Relaxed structures from a DFT study of Sn on Mg's site in MgO (Fm-3m)

They can include metastable forms and reference structures, such as a clean host or a free molecule. Learned potentials proposed many of the starting structures, and made any amorphous part.

A periodic cell (Mg79O80Sn, charge +2), relaxed in HSE06:
160
Lattice="4.2019 8.4039 -8.4039 8.4039 8.4039 4.2019 8.4039 -8.4039 4.2019" pbc="T T T"
Mg 4.201 6.312 -6.302
O 6.301 6.304 -6.301
Mg 6.294 8.404 -6.308
O 8.405 8.404 -6.293
O 8.4 2.099 -4.207
Mg 10.503 2.092 -4.203
O 2.101 4.202 -4.202
Mg 4.201 4.213 -4.191
O 6.298 4.2 -4.204
Mg 8.392 4.191 -4.202
O 10.513 4.202 -4.203
Mg 10.446 6.244 -4.203
O 4.197 6.305 -4.199
Mg 6.295 6.301 -4.202
O 8.404 6.311 -4.203
O 6.294 8.404 -4.201
Mg 8.35 8.404 -4.204
O 10.55 8.404 -4.203
O 8.404 10.497 -4.203
Mg 10.446 10.565 -4.203
O 10.513 12.606 -4.203
Mg 6.302 0 -2.101
O 8.402 0 -2.109
Mg 10.509 0 -2.11
O 12.603 0 -2.099
O 2.102 2.1 -2.1
Mg 4.201 2.104 -2.094
O 6.302 2.101 -2.101
Mg 8.404 2.104 -2.109
O 10.503 2.1 -2.103
Mg 12.605 2.092 -2.1
O 14.705 2.1 -2.1
O 4.199 4.204 -2.097
Mg 6.302 4.202 -2.101
O 8.406 4.204 -2.105
Mg 10.499 4.19 -2.098
O 12.604 4.202 -2.11
Mg 14.71 4.19 -2.096
O 6.302 6.304 -2.101
Mg 8.392 6.298 -2.097
O 10.517 6.314 -2.114
O 14.694 6.314 -2.113
Mg 6.302 8.404 -2.101
O 8.406 8.404 -2.112
O 12.605 8.404 -2.146
Mg 8.392 10.51 -2.097
O 10.517 10.494 -2.114
O 14.694 10.494 -2.114
Mg 10.499 12.618 -2.098
O 12.604 12.606 -2.11
Mg 14.71 12.618 -2.096
Mg 12.605 6.244 -2.043
Mg 10.446 8.404 -2.043
Mg 14.764 8.404 -2.043
Mg 12.605 10.565 -2.043
Mg 8.405 0 -0.054
Mg 6.299 -2.106 -0.011
O 8.404 -2.093 0.001
Mg 10.51 -2.105 -0.012
Mg 0 0 0
O 2.102 0 0.003
Mg 4.19 0 -0.008
O 6.314 0 0.003
O 10.494 0 0.002
Mg 12.614 0 -0.011
Mg 2.102 2.092 0.001
O 4.205 2.099 0.005
Mg 6.299 2.106 -0.011
O 8.404 2.093 0.001
Mg 10.51 2.106 -0.012
O 12.6 2.099 0.003
Mg 14.699 2.104 0
Mg 4.213 4.191 0
O 6.307 4.2 0.002
Mg 8.404 4.213 -0.011
O 10.504 4.202 0
Mg 12.605 4.191 0.011
O 14.702 4.204 -0.002
Mg 16.796 4.213 -0.001
Mg 6.31 6.301 0
O 8.408 6.305 -0.004
Mg 10.499 6.299 0.011
O 12.605 6.311 -0.001
Mg 14.71 6.298 0.011
O 16.804 6.305 -0.005
Mg 18.907 6.312 -0.001
Mg 8.395 8.404 0.011
O 10.515 8.404 -0.002
O 14.695 8.404 -0.003
Mg 16.818 8.404 0.008
O 18.906 8.404 -0.003
Mg 10.499 10.509 0.011
O 12.605 10.497 -0.001
Mg 14.71 10.51 0.011
Mg 12.604 8.404 0.053
Mg 8.404 -2.16 2.042
Mg 6.244 0 2.042
Mg 10.563 0 2.043
Mg 8.404 2.161 2.042
O 4.201 -4.202 2.101
Mg 6.299 -4.214 2.095
O 8.405 -4.201 2.109
Mg 10.51 -4.214 2.097
Mg 4.19 -2.105 2.095
O 6.315 -2.089 2.113
O 10.492 -2.089 2.114
Mg 12.616 -2.106 2.097
O 8.404 0 2.146
O 12.603 0 2.112
Mg 4.19 2.106 2.095
O 6.315 2.09 2.113
O 10.492 2.09 2.114
Mg 12.616 2.107 2.097
O 14.706 2.101 2.101
O 4.201 4.202 2.101
Mg 6.299 4.214 2.095
O 8.405 4.202 2.109
Mg 10.51 4.214 2.097
O 12.603 4.2 2.105
Mg 14.706 4.202 2.101
O 16.81 4.2 2.097
O 6.304 6.304 2.099
Mg 8.404 6.312 2.1
O 10.506 6.304 2.102
Mg 12.605 6.301 2.108
O 14.706 6.304 2.101
Mg 16.808 6.301 2.093
O 18.907 6.304 2.099
O 8.406 8.404 2.099
Mg 10.5 8.404 2.109
O 12.607 8.404 2.109
O 8.403 -6.31 4.202
Mg 8.403 -4.257 4.202
O 10.496 -4.201 4.203
Mg 10.563 -2.16 4.202
O 8.403 -2.056 4.202
O 12.605 -2.093 4.203
Sn 8.403 0 4.202
O 10.459 0 4.202
Mg 12.659 0 4.203
O 14.714 0 4.2
O 8.403 2.056 4.202
O 12.605 2.093 4.203
Mg 14.714 2.104 4.202
O 16.812 2.099 4.198
Mg 10.563 2.161 4.202
O 10.496 4.202 4.203
Mg 12.617 4.213 4.202
O 14.711 4.204 4.204
Mg 16.808 4.191 4.191
Mg 8.403 4.258 4.202
O 8.403 6.31 4.202
Mg 10.506 6.312 4.202
O 12.609 6.305 4.207
Mg 12.617 -2.105 6.308
O 12.603 0 6.292
Mg 14.715 0 6.307
Mg 12.617 2.106 6.308
O 14.708 2.1 6.301
Mg 16.808 2.092 6.302

A periodic cell (Mg79O80Sn), relaxed in HSE06:
160
Lattice="4.2019 8.4039 -8.4039 8.4039 8.4039 4.2019 8.4039 -8.4039 4.2019" pbc="T T T"
Mg 4.2 6.265 -6.266
O 6.299 6.305 -6.304
Mg 6.338 8.404 -6.265
O 8.425 8.404 -6.281
O 8.379 2.12 -4.205
Mg 10.467 2.14 -4.203
Mg 4.199 4.194 -4.191
O 6.298 4.206 -4.201
Mg 8.392 4.211 -4.204
O 10.485 4.227 -4.203
O 4.198 6.284 -4.178
Mg 6.299 6.303 -4.194
O 8.398 6.305 -4.202
Mg 10.497 6.31 -4.202
O 6.317 8.404 -4.178
Mg 8.408 8.404 -4.193
O 10.507 8.404 -4.197
O 8.398 10.503 -4.202
Mg 10.497 10.498 -4.202
O 10.485 12.582 -4.203
Mg 6.302 0 -2.101
O 8.38 0 -2.086
Mg 10.466 0 -2.065
O 2.099 2.1 -2.098
Mg 4.209 2.102 -2.098
O 6.302 2.104 -2.101
Mg 8.395 2.102 -2.104
O 10.505 2.1 -2.104
Mg 12.604 2.14 -2.064
O 14.703 2.1 -2.102
O 4.201 4.199 -2.097
Mg 6.302 4.202 -2.101
O 8.402 4.198 -2.105
Mg 10.503 4.211 -2.101
O 12.604 4.227 -2.082
Mg 14.705 4.211 -2.1
O 6.302 6.301 -2.101
Mg 8.403 6.295 -2.107
O 10.505 6.306 -2.104
Mg 12.605 6.31 -2.094
O 14.703 6.306 -2.102
Mg 16.799 6.303 -2.102
Mg 6.302 8.404 -2.101
O 8.408 8.404 -2.109
Mg 10.514 8.404 -2.106
O 12.61 8.404 -2.104
Mg 14.701 8.404 -2.111
Mg 8.403 10.514 -2.107
O 10.505 10.502 -2.104
Mg 12.605 10.499 -2.094
O 14.703 10.502 -2.102
Mg 16.799 10.506 -2.102
Mg 10.503 12.598 -2.101
O 12.604 12.582 -2.082
Mg 14.705 12.598 -2.1
O 12.603 0 -1.907
Mg 8.407 8.404 -0.064
O 10.504 -4.201 0
Mg 6.308 -2.109 0
O 8.403 -2.098 -0.005
Mg 10.502 -2.101 0.007
O 2.293 0 0.001
Mg 4.265 0 0.005
O 6.31 0 0.005
Mg 8.394 0 0.006
O 10.482 0 0.022
Mg 2.137 2.14 0.001
O 4.225 2.12 0.003
Mg 6.309 2.11 0
O 8.403 2.099 -0.005
Mg 10.502 2.102 0.007
O 12.602 2.12 0.024
Mg 14.703 2.102 0.008
Mg 4.212 4.211 0.002
O 6.306 4.206 0
Mg 8.405 4.194 -0.01
O 10.504 4.202 0
Mg 12.603 4.211 0.011
O 14.702 4.198 0.001
Mg 16.796 4.194 -0.002
Mg 6.305 6.303 -0.008
O 8.406 6.284 -0.024
Mg 10.505 6.303 -0.007
O 12.605 6.305 0.005
Mg 14.699 6.295 0
O 16.783 6.284 -0.003
Mg 18.87 6.265 -0.001
O 10.526 8.404 -0.022
Mg 12.614 8.404 -0.006
O 14.698 8.404 -0.005
Mg 16.742 8.404 -0.004
O 18.714 8.404 -0.001
Mg 10.505 10.506 -0.007
O 12.605 10.503 0.005
Mg 14.699 10.514 0
Mg 12.601 0 0.065
O 8.405 8.404 1.908
O 4.201 -4.201 2.101
Mg 6.302 -4.193 2.1
O 8.404 -4.177 2.082
Mg 10.504 -4.193 2.101
Mg 4.208 -2.101 2.103
O 6.305 -2.097 2.102
Mg 8.403 -2.094 2.094
O 10.503 -2.097 2.104
Mg 12.604 -2.109 2.108
Mg 6.307 0 2.111
O 8.397 0 2.104
Mg 10.494 0 2.106
O 12.599 0 2.109
Mg 4.208 2.102 2.103
O 6.305 2.098 2.102
Mg 8.403 2.095 2.094
O 10.503 2.098 2.104
Mg 12.604 2.11 2.108
O 14.706 2.104 2.101
O 4.201 4.202 2.101
Mg 6.302 4.194 2.1
O 8.404 4.178 2.082
Mg 10.504 4.194 2.102
O 12.605 4.206 2.105
Mg 14.706 4.202 2.101
O 16.806 4.206 2.097
O 6.305 6.305 2.102
Mg 8.404 6.265 2.064
O 10.503 6.304 2.104
Mg 12.613 6.303 2.104
O 14.706 6.301 2.101
Mg 16.799 6.303 2.098
O 18.909 6.305 2.098
Mg 10.542 8.404 2.065
O 12.628 8.404 2.086
Sn 8.403 -8.403 4.202
O 8.403 -6.107 4.202
O 10.523 -4.177 4.203
Mg 8.403 -4.134 4.202
O 8.403 -2.087 4.202
Mg 10.511 -2.094 4.202
O 12.61 -2.098 4.202
Mg 8.403 0.001 4.202
O 10.501 0 4.197
Mg 12.599 0 4.193
O 14.691 0 4.179
O 8.403 2.088 4.202
Mg 10.511 2.095 4.202
O 12.61 2.099 4.202
Mg 14.709 2.102 4.194
O 16.81 2.12 4.178
Mg 8.403 4.136 4.202
O 10.523 4.178 4.203
Mg 12.615 4.194 4.204
O 14.71 4.198 4.202
Mg 16.809 4.211 4.191
O 8.403 6.109 4.202
Mg 10.541 6.265 4.203
O 12.629 6.284 4.205
O 12.583 0 6.281
Mg 14.67 0 6.265
O 14.709 2.1 6.304
Mg 16.808 2.14 6.266

A periodic cell (Mg79O80Sn, charge +2), relaxed in DD-r2SCAN (33.3% exact exchange):
160
Lattice="4.1658 8.3316 -8.3316 8.3316 8.3316 4.1658 8.3316 -8.3316 4.1658" pbc="T T T"
Mg 8.319 6.244 -6.253
Mg 6.24 8.331 -6.252
Mg 8.319 10.419 -6.253
O 6.247 6.249 -6.246
Mg 4.164 6.257 -6.247
O 8.333 8.331 -6.238
O 8.328 2.081 -4.17
Mg 10.413 2.074 -4.166
O 2.082 4.166 -4.165
Mg 4.165 4.176 -4.154
O 6.244 4.164 -4.168
Mg 8.32 4.155 -4.165
O 10.422 4.166 -4.167
Mg 6.241 6.247 -4.165
Mg 10.355 6.189 -4.166
O 4.16 6.25 -4.162
O 8.332 6.256 -4.166
O 6.241 8.331 -4.164
Mg 8.281 8.331 -4.167
O 10.459 8.331 -4.166
O 8.332 10.407 -4.166
Mg 10.355 10.474 -4.166
O 10.422 12.497 -4.167
Mg 6.248 0 -2.082
O 8.33 0 -2.089
Mg 10.418 0 -2.09
O 12.494 0 -2.081
O 2.084 2.082 -2.081
Mg 4.165 2.085 -2.075
O 6.248 2.082 -2.082
Mg 8.331 2.085 -2.089
O 10.412 2.082 -2.084
Mg 12.496 2.074 -2.082
O 14.578 2.082 -2.081
O 4.163 4.167 -2.078
Mg 6.248 4.166 -2.082
O 8.333 4.167 -2.086
Mg 10.408 4.153 -2.079
O 12.495 4.166 -2.09
Mg 14.583 4.153 -2.077
O 6.248 6.249 -2.082
Mg 8.32 6.243 -2.079
O 10.427 6.26 -2.095
O 14.567 6.26 -2.095
Mg 6.248 8.331 -2.082
O 8.334 8.331 -2.093
O 12.496 8.331 -2.128
Mg 8.32 10.42 -2.079
O 10.426 10.403 -2.095
O 14.567 10.403 -2.095
Mg 10.408 12.51 -2.079
O 12.495 12.497 -2.09
Mg 14.583 12.51 -2.077
Mg 12.496 6.189 -2.024
Mg 10.356 8.331 -2.024
Mg 14.638 8.331 -2.024
Mg 12.496 10.474 -2.024
Mg 6.244 -2.088 -0.011
O 8.332 -2.075 0.001
Mg 10.419 -2.087 -0.011
Mg -0.001 0 0.001
O 2.084 0 0.003
Mg 4.154 0 -0.008
O 6.259 0 0.003
Mg 8.332 0 -0.049
O 10.404 0 0.002
Mg 12.505 0 -0.01
Mg 2.083 2.074 0.001
O 4.169 2.081 0.006
Mg 6.244 2.088 -0.011
O 8.332 2.075 0.001
Mg 10.419 2.087 -0.011
O 12.492 2.081 0.004
Mg 14.573 2.085 0
Mg 4.176 4.155 0.001
O 6.252 4.164 0.003
Mg 8.331 4.176 -0.01
O 10.414 4.166 0.001
Mg 12.497 4.155 0.012
O 14.576 4.167 -0.002
Mg 16.652 4.176 0
Mg 6.255 6.247 0.001
Mg 10.409 6.244 0.012
Mg 14.583 6.243 0.012
O 8.336 6.25 -0.003
O 12.496 6.256 0
O 16.659 6.25 -0.004
Mg 18.745 6.257 0
Mg 8.323 8.331 0.012
O 10.424 8.331 -0.001
O 14.569 8.331 -0.002
Mg 16.674 8.331 0.009
O 18.744 8.331 -0.002
Mg 10.409 10.419 0.012
O 12.496 10.407 0
Mg 14.583 10.42 0.012
Mg 12.495 8.331 0.05
Mg 8.332 -2.142 2.025
Mg 6.19 0 2.025
Mg 10.472 0 2.026
Mg 8.332 2.142 2.025
O 4.165 -4.166 2.083
Mg 6.245 -4.178 2.078
O 8.332 -4.166 2.091
Mg 10.419 -4.178 2.08
O 6.261 -2.071 2.096
O 10.401 -2.071 2.096
Mg 12.508 -2.088 2.08
O 8.331 0 2.129
O 12.494 0 2.094
O 6.261 2.071 2.096
O 10.401 2.071 2.096
Mg 12.508 2.088 2.08
O 14.58 2.082 2.083
O 4.165 4.166 2.083
Mg 6.245 4.178 2.078
O 8.332 4.165 2.091
Mg 10.419 4.178 2.08
O 12.494 4.164 2.088
Mg 14.58 4.166 2.083
O 16.665 4.164 2.079
O 6.249 6.249 2.082
O 10.415 6.249 2.085
Mg 12.497 6.247 2.091
O 14.58 6.249 2.083
Mg 16.663 6.247 2.076
O 18.744 6.249 2.082
Mg 8.332 6.257 2.083
O 8.334 8.331 2.082
Mg 10.41 8.331 2.092
O 12.498 8.331 2.091
O 8.331 -6.255 4.166
Mg 8.331 -4.218 4.166
O 10.406 -4.166 4.168
Mg 10.472 -2.142 4.167
O 12.496 -2.075 4.167
O 8.331 -2.038 4.166
Sn 8.331 0 4.166
O 10.369 0 4.167
Mg 12.547 0 4.168
O 14.587 0 4.165
O 8.331 2.038 4.166
Mg 10.472 2.142 4.167
O 12.496 2.075 4.167
Mg 14.587 2.085 4.167
O 16.668 2.081 4.163
Mg 8.331 4.218 4.166
O 10.406 4.165 4.168
Mg 12.508 4.176 4.167
O 14.584 4.167 4.169
Mg 16.663 4.155 4.155
O 8.331 6.255 4.166
Mg 10.415 6.257 4.167
O 12.5 6.25 4.171
O 12.495 0 6.239
O 14.581 2.082 6.248
Mg 16.663 2.074 6.249
Mg 12.508 -2.087 6.255
Mg 14.588 0 6.253
Mg 12.508 2.087 6.255

A periodic cell (Mg79O80Sn), relaxed in DD-r2SCAN (33.3% exact exchange):
160
Lattice="4.1658 8.3316 -8.3316 8.3316 8.3316 4.1658 8.3316 -8.3316 4.1658" pbc="T T T"
Mg 4.164 6.21 -6.211
O 6.245 6.25 -6.25
Mg 6.284 8.332 -6.21
O 8.353 8.332 -6.226
O 8.307 2.102 -4.168
Mg 10.376 2.122 -4.166
O 2.082 4.166 -4.165
Mg 4.163 4.157 -4.155
O 6.244 4.17 -4.165
Mg 8.32 4.175 -4.167
O 10.395 4.191 -4.166
Mg 6.245 6.248 -4.157
O 8.326 6.251 -4.166
Mg 10.407 6.256 -4.165
Mg 8.337 8.332 -4.157
O 10.417 8.332 -4.16
O 8.326 10.412 -4.166
Mg 10.407 10.407 -4.165
O 10.395 12.472 -4.166
O 4.162 6.23 -4.141
O 6.263 8.332 -4.142
Mg 6.248 0 -2.082
O 8.307 0 -2.068
O 2.081 2.082 -2.08
Mg 4.173 2.083 -2.079
O 6.248 2.085 -2.082
Mg 8.323 2.083 -2.086
O 10.415 2.082 -2.085
O 14.577 2.082 -2.084
O 4.166 4.162 -2.078
Mg 6.248 4.166 -2.082
O 8.331 4.162 -2.087
Mg 10.413 4.174 -2.083
O 12.496 4.191 -2.063
Mg 14.579 4.174 -2.082
O 6.248 6.246 -2.082
Mg 8.331 6.24 -2.09
Mg 16.655 6.248 -2.084
O 10.415 6.252 -2.086
Mg 12.497 6.256 -2.075
O 14.576 6.252 -2.083
Mg 6.248 8.332 -2.082
O 8.336 8.332 -2.092
Mg 10.423 8.332 -2.088
O 12.502 8.332 -2.086
Mg 14.574 8.332 -2.092
Mg 8.331 10.423 -2.09
O 10.415 10.411 -2.086
Mg 12.497 10.407 -2.075
O 14.576 10.411 -2.083
Mg 16.655 10.415 -2.084
Mg 10.413 12.489 -2.083
O 12.496 12.472 -2.063
Mg 14.579 12.489 -2.082
Mg 10.376 0 -2.046
Mg 12.496 2.122 -2.045
O 12.495 0 -1.887
Mg 8.335 8.332 -0.065
Mg 6.255 -2.091 0.001
O 8.331 -2.081 -0.005
Mg 10.413 -2.083 0.008
Sn -0.001 0 0
O 2.278 0 0.002
Mg 4.231 0 0.005
O 6.257 0 0.006
Mg 8.322 0 0.006
O 10.392 0 0.023
Mg 2.12 2.122 0.001
O 4.189 2.102 0.003
Mg 6.255 2.091 0.001
O 8.331 2.081 -0.005
Mg 10.413 2.084 0.008
O 12.494 2.102 0.025
Mg 14.576 2.083 0.008
Mg 4.176 4.175 0.003
O 6.252 4.17 0
Mg 8.333 4.157 -0.01
O 10.414 4.166 0
Mg 12.495 4.175 0.011
O 14.576 4.162 0.001
Mg 16.652 4.157 -0.002
Mg 6.251 6.248 -0.008
O 8.334 6.23 -0.024
Mg 10.415 6.248 -0.007
Mg 14.573 6.24 0
O 16.638 6.23 -0.002
Mg 18.708 6.21 -0.001
O 12.497 6.251 0.005
O 10.436 8.332 -0.022
Mg 12.505 8.332 -0.005
O 14.571 8.332 -0.005
Mg 16.597 8.332 -0.004
O 18.55 8.331 -0.001
Mg 10.415 10.415 -0.007
O 12.497 10.412 0.005
Mg 14.573 10.423 0
Mg 12.492 0 0.066
O 8.333 8.331 1.888
Mg 8.332 6.21 2.046
Mg 10.452 8.332 2.047
O 4.165 -4.166 2.083
Mg 6.249 -4.157 2.083
Mg 10.414 -4.157 2.084
O 8.332 -4.141 2.064
Mg 4.173 -2.083 2.085
O 6.251 -2.08 2.084
Mg 8.331 -2.076 2.076
O 10.413 -2.08 2.087
Mg 12.496 -2.091 2.09
Mg 6.253 0 2.093
O 8.326 0 2.086
Mg 10.404 0 2.089
O 12.491 0 2.093
Mg 4.173 2.084 2.085
O 6.251 2.08 2.084
Mg 8.331 2.076 2.076
O 10.413 2.08 2.087
Mg 12.496 2.091 2.09
O 14.58 2.085 2.083
O 8.332 4.141 2.064
O 4.165 4.166 2.083
Mg 6.249 4.157 2.083
Mg 10.414 4.157 2.084
O 12.497 4.17 2.087
Mg 14.58 4.166 2.083
O 16.662 4.17 2.079
O 6.251 6.25 2.085
O 10.413 6.25 2.086
Mg 12.505 6.248 2.087
O 14.58 6.246 2.083
Mg 16.655 6.249 2.08
O 18.747 6.25 2.081
O 12.52 8.332 2.068
O 14.565 0 4.143
O 16.665 2.102 4.142
O 8.331 -6.052 4.166
Mg 8.331 -4.098 4.166
O 10.433 -4.141 4.167
O 8.331 -2.068 4.166
Mg 10.421 -2.076 4.166
O 12.502 -2.081 4.166
Mg 8.331 0 4.166
O 10.411 0 4.161
Mg 12.491 0 4.158
O 8.331 2.068 4.166
Mg 10.421 2.076 4.166
O 12.502 2.081 4.166
Mg 14.583 2.083 4.158
Mg 8.331 4.098 4.166
O 10.433 4.141 4.167
Mg 12.507 4.157 4.168
O 14.584 4.162 4.166
Mg 16.665 4.175 4.156
O 8.331 6.052 4.166
Mg 10.451 6.21 4.167
O 12.521 6.23 4.169
O 12.474 0 6.227
Mg 14.544 0 6.211
Mg 16.664 2.122 6.212
O 14.583 2.082 6.25

A periodic cell (Mg79O80Sn, charge +2), relaxed in r2SCAN:
160
Lattice="4.2038 8.4076 -8.4076 8.4076 8.4076 4.2038 8.4076 -8.4076 4.2038" pbc="T T T"
O 8.406 4.204 -6.305
Mg 4.202 6.315 -6.304
O 6.303 6.306 -6.303
Mg 8.395 6.301 -6.31
Mg 6.296 8.408 -6.309
O 8.408 8.408 -6.295
Mg 8.395 10.514 -6.31
Mg 12.61 0 -4.203
O 8.403 2.1 -4.208
Mg 10.507 2.093 -4.203
O 12.61 2.095 -4.203
Mg 12.61 4.149 -4.203
Mg 4.202 4.215 -4.192
O 6.3 4.202 -4.205
Mg 8.395 4.193 -4.203
O 10.516 4.204 -4.204
Mg 10.449 6.246 -4.203
O 4.198 6.307 -4.199
Mg 6.297 6.303 -4.203
O 8.407 6.314 -4.204
O 12.61 6.345 -4.203
O 6.297 8.408 -4.201
Mg 8.354 8.408 -4.204
O 10.548 8.408 -4.203
Sn 12.61 8.408 -4.203
O 8.407 10.502 -4.204
O 12.61 10.471 -4.203
Mg 10.449 10.569 -4.203
O 10.516 12.611 -4.204
Mg 12.61 12.666 -4.203
O 12.61 14.72 -4.203
Mg 6.304 0 -2.101
O 8.405 0 -2.109
Mg 10.513 0 -2.109
O 12.607 0 -2.099
O 2.102 2.101 -2.099
Mg 4.202 2.104 -2.093
O 6.304 2.101 -2.101
Mg 8.407 2.104 -2.108
O 10.507 2.101 -2.102
Mg 12.609 2.093 -2.1
O 14.711 2.101 -2.099
O 4.2 4.205 -2.097
Mg 6.304 4.204 -2.101
O 8.409 4.205 -2.105
Mg 10.503 4.192 -2.097
O 12.609 4.204 -2.109
Mg 14.716 4.192 -2.095
O 16.814 4.204 -2.101
O 6.304 6.306 -2.101
Mg 8.395 6.3 -2.097
O 10.521 6.317 -2.114
O 14.699 6.317 -2.113
Mg 16.826 6.301 -2.095
O 8.409 8.408 -2.111
O 12.61 8.408 -2.14
Mg 8.395 10.515 -2.097
O 10.521 10.498 -2.114
O 14.699 10.498 -2.113
Mg 16.826 10.514 -2.095
Mg 10.503 12.624 -2.097
O 12.609 12.611 -2.109
Mg 14.716 12.624 -2.095
Mg 12.61 6.246 -2.042
Mg 10.45 8.408 -2.042
Mg 14.77 8.408 -2.042
Mg 12.61 10.569 -2.042
Mg 8.408 0 -0.052
O 10.508 -4.204 0.001
Mg 6.301 -2.107 -0.01
O 8.407 -2.094 0.002
Mg 10.514 -2.106 -0.011
O 2.102 0 0.004
Mg 4.191 0 -0.007
O 6.315 0 0.003
O 10.498 0 0.003
Mg 12.618 0 -0.01
Mg 2.102 2.093 0.002
O 4.206 2.1 0.006
Mg 6.301 2.107 -0.01
O 8.407 2.094 0.002
Mg 10.514 2.106 -0.01
O 12.605 2.1 0.004
Mg 14.705 2.104 0.001
Mg 4.214 4.193 0.001
O 6.309 4.202 0.003
Mg 8.407 4.215 -0.01
O 10.508 4.204 0.001
Mg 12.61 4.193 0.012
O 14.708 4.205 -0.001
Mg 16.803 4.215 0.001
Mg 6.312 6.303 0.001
O 8.411 6.307 -0.002
Mg 10.503 6.301 0.013
O 12.609 6.314 0.001
Mg 14.716 6.3 0.012
O 16.811 6.307 -0.004
Mg 18.915 6.315 0
Mg 8.398 8.408 0.012
O 10.518 8.408 -0.001
O 14.701 8.408 -0.001
Mg 16.825 8.408 0.009
O 18.914 8.408 -0.002
Mg 10.503 10.514 0.013
O 12.609 10.502 0.001
Mg 14.716 10.515 0.012
Mg 12.609 8.408 0.054
Mg 8.407 -2.162 2.044
Mg 6.246 0 2.044
Mg 10.567 0 2.045
Mg 8.407 2.162 2.044
Mg 6.301 -4.216 2.097
O 8.408 -4.204 2.111
Mg 10.514 -4.216 2.1
O 6.317 -2.09 2.115
O 10.496 -2.09 2.116
Mg 12.621 -2.107 2.099
O 8.407 0 2.142
O 12.608 0 2.114
Mg 14.712 0 2.103
O 6.317 2.09 2.115
O 10.496 2.09 2.116
Mg 12.621 2.107 2.099
O 14.712 2.101 2.103
Mg 6.301 4.216 2.097
O 8.408 4.204 2.111
Mg 10.514 4.216 2.099
O 12.608 4.202 2.107
Mg 14.712 4.204 2.103
O 16.816 4.202 2.099
O 6.306 6.306 2.101
Mg 8.407 6.315 2.102
O 10.51 6.306 2.104
Mg 12.61 6.303 2.11
O 14.712 6.306 2.103
Mg 16.814 6.303 2.096
O 18.914 6.306 2.102
O 8.409 8.408 2.101
Mg 10.504 8.408 2.111
O 12.612 8.408 2.111
O 10.5 -4.204 4.206
Mg 10.567 -2.162 4.205
O 12.61 -2.094 4.206
O 10.469 0 4.205
Mg 12.663 0 4.206
O 14.72 0 4.203
O 12.61 2.094 4.206
Mg 14.719 2.104 4.205
O 16.819 2.1 4.202
Mg 10.567 2.162 4.205
O 10.5 4.204 4.206
Mg 12.621 4.215 4.205
O 14.716 4.205 4.207
Mg 16.814 4.193 4.194
Mg 10.509 6.315 4.206
O 12.614 6.308 4.21
O 12.609 0 6.297
Mg 14.72 0 6.311
O 14.714 2.101 6.305
Mg 16.815 2.093 6.306
